Relaxed structures from a DFT study of interstitial H near the interface of amorphous Al2O3 on amorphous In3GaZn2O8

They can include metastable forms and reference structures, such as a clean host or a free molecule. Learned potentials proposed many of the starting structures, and made any amorphous part.

A periodic cell (Al52Ga10HIn30O158Zn20, net moment 1 μB), relaxed in r2SCAN:
271
Lattice="11 0 0 0 11 0 0 0 26.1985" pbc="T T T"
O 7.549 9.49 0.241
O 0.343 10.076 0.204
In 8.223 3.538 0.431
O 5.531 7.171 0.601
In 2.561 3.752 0.659
Zn 3.611 0.347 0.786
Zn 6.966 0.258 0.825
O 9.23 5.203 0.998
Ga 5.729 5.287 1.05
In 3.461 7.467 1.107
In 9.4 9.113 1.093
O 5.982 3.202 1.152
O 1.311 7.739 1.155
O 3.856 5.229 1.418
In 0.103 6.024 1.446
Zn 0.049 2.423 1.643
O 9.179 2.252 1.716
O 3.278 9.678 1.737
O 3.296 2.045 1.914
Zn 1.342 9.725 1.965
O 1.037 3.988 2.275
O 5.859 0.13 2.42
O 9.456 7.499 2.418
O 0.867 0.792 2.565
O 8.862 10.537 2.567
O 6.532 5.646 2.747
Zn 8.465 5.743 2.717
In 5.337 2.132 2.804
O 3.935 7.269 3.166
Zn 4.136 5.206 3.424
Ga 10.329 0.094 3.527
Ga 2.345 1.541 3.474
Zn 8.878 2.742 3.547
O 0.579 6.516 3.627
O 0.253 9.443 3.638
In 4.288 9.458 3.578
O 7.17 1.978 3.944
O 9.45 4.524 4.013
Ga 10.205 7.742 4.134
In 7.269 10.709 4.148
O 4.719 3.542 4.211
O 6.171 8.925 4.181
O 3.564 0.38 4.272
In 0.655 4.438 4.334
Zn 2.322 7.132 4.312
O 10.066 1.523 4.609
In 6.425 6.897 4.584
O 2.661 5.298 4.827
O 1.784 2.583 4.888
O 8.552 7.14 5.024
O 2.973 8.721 5.237
Zn 1.201 9.49 5.378
In 6.332 2.885 5.638
O 8.868 10.172 5.558
O 6.854 5.003 5.691
O 10.866 8.105 5.914
O 6.348 0.486 5.984
Zn 4.314 0.503 6.053
In 8.965 5.021 6.062
In 3.176 3.896 6.179
O 0.112 4.836 6.333
O 5.192 6.968 6.304
In 9.176 1.052 6.469
Zn 1.213 1.574 6.515
O 4.532 2.378 6.618
O 8.173 2.967 6.74
In 8.885 8.431 6.854
O 1.27 10.647 6.867
Zn 0.403 6.572 7.082
In 3.896 8.274 7.157
Zn 5.878 5.498 7.333
O 10.667 1.86 7.578
O 4.302 10.326 7.646
O 2.137 2.858 7.721
O 9.379 6.458 7.662
O 1.799 7.766 7.9
O 7.192 8.771 8.041
In 6.43 10.773 8.012
O 4.192 4.726 8.091
Ga 0.956 9.483 8.227
O 8.354 0.573 8.372
In 4.006 2.568 8.702
In 7.795 2.779 8.835
O 10.195 9.188 8.821
O 5.949 1.725 8.911
O 6.854 4.823 8.929
In 0.41 3.051 9.055
Zn 8.651 5.62 9.242
O 4.374 8.062 9.297
O 9.484 3.872 9.671
Zn 2.321 7.496 9.831
O 1.811 9.697 9.865
In 3.941 10.156 9.886
O 3.223 1.141 10.047
In 6.586 8.198 9.969
In 9.283 0.053 10.141
In 4.87 5.207 10.062
O 6.058 10.25 10.265
O 1.842 3.733 10.399
O 8.541 7.191 10.443
Ga 10.194 8.051 10.351
O 10.804 1.42 10.47
Zn 1.442 0.459 10.678
O 4.66 3.255 10.74
O 0.577 6.916 10.656
Zn 5.998 1.69 10.915
O 7.977 1.676 10.871
O 3.24 6.294 11.086
O 6.052 6.485 11.201
Ga 3.006 2.711 11.534
O 9.88 9.506 11.548
In 9.36 2.931 11.734
In 1.472 5.298 11.853
O 3.75 9.568 12.034
Zn 7.901 6.32 12.13
In 4.501 7.507 12.292
O 2.084 1.27 12.354
O 10.871 4.037 12.454
O 7.996 4.433 12.605
O 5.392 1.254 12.706
O 6.283 8.586 12.671
Zn 5.58 10.363 12.706
O 2.912 4.019 12.861
Ga 9.929 8.889 13.293
O 9.967 1.463 13.388
O 8.707 7.492 13.538
Ga 0.822 1.454 13.624
In 2.449 9.498 13.641
O 0.642 8.361 13.743
O 3.411 7.548 14.01
O 0.979 5.63 14.087
Ga 5.789 2.069 14.242
O 5.722 3.901 14.213
Al 10.966 4.226 14.18
Al 7.553 4.288 14.283
Zn 3.871 4.561 14.313
In 7.137 8.519 14.571
O 1.254 10.95 14.61
O 6.37 10.482 14.672
O 0.917 2.874 14.781
O 9.41 9.85 14.834
O 7.664 2.486 14.931
O 9.435 4.528 15.036
Al 0.787 7.085 14.961
In 9.298 0.945 15.293
O 7.264 5.72 15.365
O 3.069 9.415 15.717
Al 3.646 7.663 15.845
H 7.519 2.588 15.908
O 4.047 5.766 15.874
O 10.251 7.237 15.886
O 5.617 7.693 15.943
O 5.237 1.583 15.972
Al 8.959 6.016 15.96
Al 6.149 0.052 16.296
O 2.988 3.535 16.323
O 1.943 6.922 16.251
Al 9.782 8.915 16.337
Al 1.817 10.53 16.287
Al 5.751 5.87 16.398
Al 1.25 2.654 16.54
O 8.093 8.401 16.631
O 10.406 2.056 16.748
Al 2.364 5.212 16.683
O 7.843 0.382 16.803
O 2.07 1.144 16.901
Al 4.501 2.885 17.002
O 0.623 4.338 17.038
O 0.271 9.738 16.959
O 5.723 4.185 17.212
Al 9.809 3.626 17.377
O 5.497 9.849 17.397
O 8.872 5.179 17.526
Al 6.532 8.275 17.493
O 7.998 2.885 17.721
O 3.865 7.761 17.867
O 6.597 6.409 17.973
Al 7.253 4.481 18.111
O 2.582 10.257 18.233
Al 7.902 1.242 18.354
O 2.543 5.322 18.442
Al 4.085 9.415 18.355
O 4.182 2.052 18.493
Al 2.517 1.139 18.745
Al 0.827 9.639 18.698
O 1.412 2.609 18.799
Al 2.703 6.983 18.947
Al 1.113 4.404 19.101
O 6.449 0.636 19.16
O 10.145 3.506 19.175
O 1.31 8.009 19.161
O 6.813 8.568 19.244
O 10.139 9.119 19.294
O 9.307 0.911 19.373
O 0.019 5.768 19.448
Al 10.863 1.883 19.533
O 0.78 0.247 19.553
Al 7.191 6.838 19.699
O 7.487 4.743 19.863
Al 10.644 7.456 19.916
Al 5.054 1.571 19.999
Al 9.412 5.054 19.962
O 8.902 6.827 20.032
O 4.512 9.387 20.141
Al 6.353 10.018 20.299
Al 9.453 10.381 20.279
O 3.316 0.905 20.43
O 3.41 6.809 20.553
O 1.818 4.343 20.906
O 5.908 6.412 20.864
O 5.902 2.856 20.982
O 7.943 10.247 21.076
O 0.415 1.943 21.27
Al 6.11 4.657 21.329
Al 4.805 7.789 21.308
O 5.543 0.389 21.386
Al 0.935 0.231 21.48
O 2.037 9.841 21.532
Al 3.761 10.492 21.5
O 9.822 4.658 21.637
O 0.12 7.453 21.628
Al 2.921 5.529 21.654
O 10.388 10.448 21.747
O 6.151 8.806 21.958
Al 1.343 3.129 22.101
O 4.338 4.597 22.201
Al 6.495 1.69 22.328
Al 1.667 8.188 22.396
Al 0.083 5.786 22.539
O 3.599 8.321 22.581
O 8.154 2.317 22.701
Al 7.521 9.604 22.668
O 7.157 4.883 22.828
O 1.863 6.337 22.81
O 2.738 2.447 23.008
Al 8.796 4.131 22.988
O 0.613 4.081 23.347
O 3.951 10.939 23.301
O 1.004 0.451 23.425
Al 10.415 10.025 23.443
Al 4.12 3.428 23.521
O 8.944 8.926 23.476
O 6.979 0.104 23.557
O 5.561 2.412 23.69
O 9.769 5.91 23.764
Al 2.632 0.896 23.891
O 0.712 8.834 23.86
O 4.96 6.453 24.039
Al 6.506 5.782 24.236
Al 4.101 7.922 24.214
Al 8.56 1.57 24.284
Al 9.198 7.402 24.427
Al 5.378 10.815 24.362
O 9.819 0.351 24.575
O 9.324 3.379 24.609
O 7.502 7.136 24.841
O 5.346 9.109 24.818
Al 0.052 3.864 24.987
O 3.982 3.404 25.3
O 2.774 8.052 25.342
Al 0.517 0.618 25.381
O 2.334 0.636 25.565
Al 5.661 2.597 25.596
O 6.553 4.62 25.569
Al 0.981 8.418 25.629
O 7.443 1.803 25.654
O 5.165 0.781 25.833
O 10.224 7.79 25.796
Al 6.51 8.234 25.838
O 0.435 2.342 25.87
O 1.005 4.97 25.975

A periodic cell (Al52Ga10HIn30O158Zn20, charge -1), relaxed in r2SCAN:
271
Lattice="11 0 0 0 11 0 0 0 26.1985" pbc="T T T"
O 7.552 9.468 0.237
O 0.348 10.061 0.184
In 8.237 3.517 0.407
In 2.561 3.744 0.644
O 5.544 7.148 0.61
Zn 6.978 0.245 0.824
Zn 3.61 0.347 0.777
O 9.226 5.19 0.982
Ga 5.734 5.259 1.048
O 5.975 3.181 1.15
In 3.467 7.45 1.105
In 9.409 9.103 1.091
O 1.315 7.725 1.15
O 3.858 5.214 1.414
In 0.103 6.005 1.425
Zn 0.058 2.399 1.626
O 9.187 2.242 1.705
O 3.283 9.674 1.723
O 3.299 2.041 1.903
Zn 1.346 9.722 1.951
O 1.037 3.975 2.257
O 5.876 0.116 2.418
O 9.459 7.481 2.403
O 0.874 0.78 2.574
O 8.872 10.535 2.56
O 6.537 5.623 2.747
Zn 8.47 5.724 2.708
In 5.335 2.118 2.814
O 3.962 7.267 3.153
Zn 4.166 5.206 3.426
Ga 2.358 1.532 3.468
Zn 8.895 2.739 3.536
In 4.32 9.469 3.549
Ga 10.329 0.083 3.552
O 0.596 6.5 3.603
O 0.251 9.428 3.611
O 7.18 1.983 3.934
O 9.466 4.521 4.007
Ga 10.221 7.722 4.113
O 4.735 3.54 4.226
O 6.187 8.938 4.209
In 7.294 10.715 4.153
O 3.636 0.415 4.251
In 0.675 4.43 4.326
Zn 2.34 7.126 4.289
O 10.07 1.531 4.614
In 6.448 6.897 4.58
O 2.675 5.295 4.819
O 1.813 2.581 4.88
O 8.572 7.141 5.012
O 2.989 8.738 5.184
Zn 1.21 9.485 5.344
O 8.921 10.188 5.538
In 6.377 2.895 5.643
O 6.883 5.005 5.701
O 10.898 8.088 5.883
Zn 4.375 0.525 6.039
O 6.428 0.527 6.015
In 8.992 5.022 6.06
In 3.217 3.891 6.168
O 0.136 4.824 6.332
O 5.178 6.929 6.267
In 9.177 1.059 6.492
Zn 1.252 1.569 6.504
O 4.585 2.385 6.647
O 8.202 2.985 6.788
In 8.93 8.443 6.839
O 1.314 10.644 6.825
Zn 0.433 6.568 7.072
In 3.909 8.28 7.093
Zn 5.9 5.502 7.34
O 10.705 1.833 7.566
O 9.404 6.461 7.645
O 4.357 10.337 7.617
O 2.172 2.864 7.719
O 1.822 7.781 7.86
O 7.191 8.803 7.952
In 6.476 10.824 8.048
O 4.224 4.723 8.121
Ga 0.947 9.488 8.182
O 8.394 0.614 8.45
In 4.045 2.589 8.726
O 10.198 9.166 8.757
In 7.833 2.815 8.894
O 5.977 1.744 9.027
In 0.418 3.062 9.013
O 6.881 4.874 8.969
Zn 8.711 5.645 9.242
O 4.381 8.035 9.213
O 9.554 3.929 9.735
Zn 2.363 7.544 9.792
In 6.591 8.117 9.823
O 1.803 9.74 9.812
In 3.927 10.163 9.785
O 3.253 1.163 10.052
In 4.898 5.27 10.076
In 9.28 0.15 10.278
Ga 10.201 8.093 10.321
O 6.065 10.142 10.281
O 1.816 3.716 10.413
O 8.559 7.21 10.436
O 10.847 1.496 10.495
O 0.608 6.96 10.588
Zn 1.466 0.501 10.654
O 4.652 3.331 10.818
O 8.027 1.823 10.947
Zn 6.066 1.945 11.062
O 3.263 6.345 11.098
O 6.066 6.566 11.258
Ga 3 2.749 11.572
O 9.948 9.52 11.56
In 1.477 5.335 11.721
In 9.455 3.087 11.844
O 3.704 9.527 11.907
Zn 7.927 6.299 12.132
Zn 5.617 10.38 12.271
O 2.149 1.263 12.377
In 4.513 7.534 12.356
O 10.843 4.446 12.662
O 7.997 4.457 12.688
O 5.478 1.184 12.759
O 2.81 4.085 12.882
O 6.174 8.707 12.901
O 10.068 1.52 13.305
Ga 9.921 8.865 13.314
O 8.698 7.476 13.5
In 2.375 9.499 13.493
Ga 0.882 1.451 13.645
O 0.619 8.248 13.763
O 3.379 7.717 14.053
Ga 5.935 2 14.314
O 5.688 3.844 14.288
Al 7.556 4.19 14.378
Al 0.036 4.316 14.395
Zn 3.839 4.42 14.373
In 7.19 8.446 14.63
O 1.261 10.881 14.58
O 7.703 2.385 14.717
O 9.313 9.893 14.742
O 0.915 2.85 14.81
O 1.166 5.56 14.884
O 6.466 10.5 15.143
In 9.276 1.093 15.226
O 9.451 4.521 15.212
Al 0.69 7.23 15.221
O 7.239 5.705 15.406
O 3.425 9.803 15.646
O 4.91 1.502 15.834
O 3.979 5.822 15.844
H 7.158 10.693 15.842
Al 3.69 7.701 15.853
O 5.556 7.73 15.936
O 10.126 7.368 16.027
Al 4.922 10.728 16.034
Al 8.9 6.067 16.103
O 2.929 3.594 16.296
Al 1.818 10.56 16.276
Al 5.701 5.841 16.419
O 1.986 7.331 16.382
Al 2.208 5.319 16.495
Al 9.515 9.305 16.484
Al 1.234 2.663 16.596
O 7.965 8.357 16.644
O 10.439 2.036 16.755
O 2.117 1.16 16.874
Al 4.416 2.865 16.943
O 0.273 9.801 16.919
O 8.494 10.954 16.92
O 0.533 4.309 17.109
O 5.676 4.13 17.198
Al 9.752 3.579 17.347
Al 6.401 8.29 17.518
O 5.362 9.891 17.507
O 8.779 5.115 17.625
O 8.001 2.726 17.726
O 3.919 7.764 17.924
O 6.488 6.426 17.967
Al 7.206 4.279 18.117
O 2.561 10.225 18.174
Al 8.006 1.044 18.267
O 2.45 5.363 18.3
O 4.203 2.005 18.446
Al 4.025 9.378 18.514
Al 2.519 1.125 18.741
Al 0.793 9.632 18.651
O 1.415 2.586 18.769
Al 2.662 6.972 18.89
Al 1.061 4.407 19.003
O 6.53 0.563 19.153
O 10.132 3.479 19.171
O 1.294 8.03 19.181
O 10.097 9.117 19.237
O 6.763 8.555 19.257
O 10.986 5.771 19.427
O 0.809 0.224 19.545
O 9.326 0.892 19.451
Al 10.859 1.868 19.53
Al 7.137 6.798 19.65
O 7.417 4.697 19.846
Al 5.114 1.527 19.933
Al 9.372 5.037 19.894
Al 10.603 7.449 19.888
O 8.852 6.809 19.989
O 4.496 9.358 20.229
Al 6.378 10 20.305
Al 9.453 10.35 20.297
O 3.362 0.868 20.384
O 3.39 6.787 20.505
O 1.812 4.319 20.84
O 5.892 6.394 20.869
O 5.881 2.828 20.96
O 7.957 10.174 21.105
O 0.435 1.912 21.261
Al 6.093 4.636 21.304
Al 4.789 7.758 21.32
O 5.566 0.368 21.373
Al 0.939 0.202 21.474
Al 3.779 10.505 21.515
O 9.776 4.662 21.595
Al 2.898 5.508 21.597
O 0.079 7.459 21.608
O 2.065 9.839 21.556
O 10.411 10.393 21.745
O 6.13 8.771 22.01
Al 1.354 3.122 22.058
O 4.317 4.587 22.178
Al 6.483 1.684 22.305
Al 1.655 8.158 22.377
Al 0.045 5.77 22.487
O 3.573 8.242 22.595
O 8.145 2.284 22.679
Al 7.512 9.558 22.693
O 7.14 4.848 22.815
O 1.823 6.301 22.752
O 2.739 2.43 22.984
Al 8.782 4.094 22.952
O 0.59 4.051 23.3
O 3.962 10.928 23.305
O 1.005 0.43 23.432
Al 10.415 9.987 23.444
Al 4.117 3.421 23.502
O 8.946 8.894 23.493
O 6.987 0.078 23.57
O 5.56 2.403 23.676
O 9.771 5.884 23.754
Al 2.633 0.888 23.886
O 0.715 8.8 23.855
O 4.955 6.406 24.073
Al 6.51 5.748 24.229
Al 4.102 7.881 24.219
Al 8.537 1.526 24.262
Al 9.203 7.367 24.432
Al 5.386 10.787 24.37
O 9.81 0.323 24.558
O 9.312 3.355 24.58
O 7.504 7.104 24.839
O 5.341 9.08 24.826
Al 0.044 3.847 24.947
O 3.977 3.389 25.284
O 2.776 8.022 25.344
Al 0.514 0.605 25.356
O 2.334 0.639 25.56
O 7.443 1.782 25.648
Al 5.661 2.587 25.588
O 6.557 4.584 25.561
Al 0.986 8.395 25.623
O 5.166 0.767 25.827
O 0.418 2.326 25.846
O 10.23 7.763 25.797
Al 6.516 8.206 25.838
O 1 4.948 25.945

A periodic cell (Al52Ga10HIn30O158Zn20, charge -1), relaxed in r2SCAN:
271
Lattice="11 0 0 0 11 0 0 0 26.1985" pbc="T T T"
O 7.566 9.498 0.222
O 0.359 10.083 0.187
In 8.222 3.553 0.427
O 5.533 7.175 0.579
In 2.567 3.746 0.652
Zn 3.632 0.346 0.782
Zn 7.017 0.274 0.836
O 9.239 5.213 0.978
Ga 5.729 5.29 1.038
O 5.989 3.203 1.137
In 3.462 7.468 1.099
O 1.313 7.744 1.141
In 9.415 9.116 1.083
O 3.858 5.23 1.405
In 0.113 6.022 1.438
Zn 0.046 2.416 1.639
O 9.175 2.257 1.704
O 3.28 9.677 1.723
O 3.293 2.042 1.904
Zn 1.344 9.736 1.961
O 1.037 3.983 2.261
O 5.865 0.135 2.395
O 9.453 7.501 2.399
O 8.855 10.551 2.542
O 0.859 0.789 2.565
O 6.538 5.644 2.724
Zn 8.47 5.744 2.706
In 5.337 2.132 2.792
O 3.93 7.263 3.155
Zn 4.129 5.2 3.422
Ga 10.313 0.09 3.536
Ga 2.343 1.539 3.472
Zn 8.871 2.736 3.542
O 0.569 6.505 3.607
O 0.236 9.437 3.619
In 4.278 9.45 3.574
O 7.163 1.975 3.939
O 9.442 4.519 3.999
Ga 10.197 7.732 4.118
In 7.257 10.709 4.142
O 4.714 3.535 4.197
O 6.166 8.923 4.165
O 3.571 0.379 4.258
In 0.645 4.425 4.325
Zn 2.31 7.119 4.3
O 10.055 1.526 4.612
In 6.417 6.889 4.569
O 2.645 5.285 4.812
O 1.777 2.575 4.888
O 8.545 7.13 5.002
O 2.947 8.719 5.212
Zn 1.178 9.488 5.364
O 8.871 10.175 5.533
In 6.316 2.882 5.633
O 6.845 4.996 5.683
O 10.857 8.088 5.896
Zn 4.306 0.502 6.046
O 6.344 0.49 5.989
In 8.952 5.005 6.057
In 3.15 3.903 6.196
O 0.097 4.821 6.323
O 5.149 6.935 6.26
In 9.151 1.047 6.476
Zn 1.195 1.569 6.517
O 4.515 2.373 6.618
O 8.151 2.962 6.753
In 8.877 8.422 6.831
O 1.234 10.636 6.858
Zn 0.378 6.554 7.083
In 3.857 8.241 7.125
Zn 5.86 5.495 7.322
O 10.646 1.85 7.581
O 4.287 10.304 7.628
O 2.113 2.852 7.732
O 9.354 6.442 7.656
O 1.76 7.749 7.896
O 7.153 8.764 7.964
In 6.412 10.775 8.018
O 4.166 4.716 8.076
Ga 0.897 9.462 8.207
O 8.329 0.581 8.399
In 3.988 2.554 8.703
O 10.143 9.158 8.812
In 7.766 2.778 8.851
O 6.817 4.842 8.941
O 5.921 1.704 8.97
In 0.372 3.041 9.062
Zn 8.639 5.608 9.249
O 4.341 7.991 9.236
O 9.453 3.866 9.706
Zn 2.269 7.487 9.837
In 6.544 8.089 9.845
O 1.757 9.689 9.838
In 3.876 10.124 9.815
O 3.185 1.129 10.04
In 4.808 5.252 10.045
In 9.226 0.052 10.192
O 6.015 10.121 10.26
O 1.77 3.73 10.427
Ga 10.152 8.04 10.357
O 10.759 1.422 10.498
O 8.506 7.164 10.466
Zn 1.398 0.443 10.671
O 4.599 3.297 10.738
O 0.537 6.907 10.678
O 7.94 1.706 10.927
Zn 5.98 1.885 10.994
O 3.2 6.302 11.102
O 6.02 6.493 11.247
Ga 2.952 2.7 11.529
O 9.863 9.484 11.574
In 9.354 2.942 11.785
In 1.44 5.303 11.886
O 3.681 9.498 11.95
Zn 7.861 6.338 12.191
In 4.481 7.485 12.336
Zn 5.582 10.331 12.29
O 2.063 1.236 12.351
O 10.803 4.105 12.546
O 5.364 1.16 12.675
O 7.947 4.434 12.699
O 6.204 8.632 12.811
O 2.857 3.997 12.857
Ga 9.925 8.853 13.315
O 9.985 1.473 13.431
Ga 0.835 1.435 13.649
O 8.655 7.503 13.601
In 2.46 9.502 13.632
O 0.638 8.351 13.779
O 3.371 7.57 14.027
O 5.579 3.57 14.24
O 1.033 5.618 14.163
Ga 5.86 1.663 14.339
Al 0.028 4.209 14.269
Al 7.249 4.152 14.251
Zn 3.785 4.296 14.409
In 7.148 8.713 14.611
O 1.272 10.934 14.628
O 0.993 2.845 14.812
O 9.402 9.855 14.845
O 6.49 10.757 14.8
O 7.699 2.476 14.983
Al 0.801 7.087 15.007
In 9.333 0.96 15.345
O 9.646 4.438 15.35
O 7.249 5.557 15.38
O 3.112 9.426 15.731
O 4.059 5.761 15.847
Al 3.663 7.666 15.839
O 10.236 7.234 15.901
O 5.648 7.691 15.932
H 7.571 2.619 15.963
Al 8.95 5.982 15.957
O 5.288 1.557 16.152
O 3.043 3.532 16.319
O 1.963 6.948 16.299
Al 1.852 10.525 16.296
Al 5.744 5.873 16.412
Al 9.788 8.919 16.35
Al 6.255 0.104 16.516
Al 1.296 2.642 16.586
O 8.084 8.444 16.637
Al 2.409 5.229 16.689
O 10.467 2.061 16.797
O 7.978 0.362 16.927
O 2.127 1.134 16.914
O 0.293 9.735 16.959
Al 4.538 2.893 17.056
O 0.723 4.355 17.063
Al 9.859 3.719 17.234
O 5.715 4.215 17.267
O 5.527 9.817 17.431
Al 6.541 8.254 17.508
O 8.881 5.252 17.596
O 8.014 2.923 17.682
O 3.899 7.751 17.877
O 6.606 6.426 17.976
Al 7.274 4.505 18.111
O 2.604 10.252 18.253
Al 7.958 1.319 18.407
Al 4.097 9.402 18.363
O 2.6 5.324 18.452
O 4.169 2.099 18.556
Al 0.846 9.651 18.699
Al 2.536 1.139 18.765
O 1.451 2.618 18.785
Al 2.718 6.988 18.947
O 6.457 0.676 19.118
O 10.184 3.545 19.103
Al 1.133 4.42 19.064
O 1.332 8.027 19.169
O 6.839 8.566 19.259
O 10.156 9.144 19.295
O 9.326 0.973 19.444
O 0.062 5.799 19.436
O 0.793 0.269 19.535
Al 10.884 1.925 19.498
Al 7.216 6.84 19.71
O 7.496 4.754 19.867
Al 9.445 5.068 19.901
Al 10.662 7.475 19.912
Al 5.062 1.582 20.017
O 8.927 6.839 20.03
O 4.532 9.387 20.144
Al 6.369 10.016 20.296
Al 9.475 10.41 20.282
O 3.321 0.896 20.458
O 3.427 6.827 20.558
O 1.832 4.358 20.895
O 5.926 6.418 20.867
O 5.928 2.858 20.99
O 7.959 10.262 21.067
O 0.438 1.965 21.246
Al 6.134 4.661 21.32
Al 4.827 7.791 21.313
O 5.572 0.391 21.368
Al 0.956 0.254 21.463
O 2.036 9.843 21.519
Al 3.767 10.472 21.508
O 9.841 4.668 21.595
Al 2.938 5.535 21.642
O 0.13 7.47 21.625
O 10.408 10.47 21.745
O 6.173 8.812 21.958
Al 1.357 3.146 22.087
O 4.356 4.602 22.188
Al 6.522 1.69 22.331
Al 1.677 8.2 22.386
Al 0.095 5.795 22.508
O 3.617 8.357 22.573
O 8.178 2.328 22.694
Al 7.538 9.619 22.661
O 7.176 4.892 22.82
O 1.878 6.35 22.796
O 2.751 2.467 23.001
Al 8.825 4.158 22.965
O 0.617 4.093 23.333
O 3.97 10.955 23.293
O 1.027 0.471 23.412
Al 10.435 10.041 23.436
O 6.985 0.111 23.543
Al 4.139 3.438 23.511
O 8.963 8.941 23.464
O 5.578 2.419 23.682
O 9.768 5.92 23.727
Al 2.652 0.915 23.883
O 0.73 8.85 23.851
O 4.976 6.472 24.001
Al 6.517 5.793 24.221
Al 4.114 7.936 24.206
Al 8.599 1.608 24.282
Al 9.209 7.411 24.408
Al 5.394 10.824 24.359
O 9.84 0.369 24.564
O 9.341 3.398 24.596
O 7.513 7.148 24.826
O 5.355 9.119 24.813
Al 0.069 3.871 24.978
O 3.993 3.412 25.288
O 2.783 8.051 25.329
Al 0.54 0.626 25.372
O 2.354 0.648 25.556
O 7.463 1.814 25.64
Al 5.672 2.598 25.587
O 6.556 4.633 25.556
Al 0.991 8.424 25.619
O 5.177 0.791 25.823
O 10.235 7.796 25.773
Al 6.522 8.244 25.831
O 0.448 2.349 25.861
O 1.02 4.978 25.961
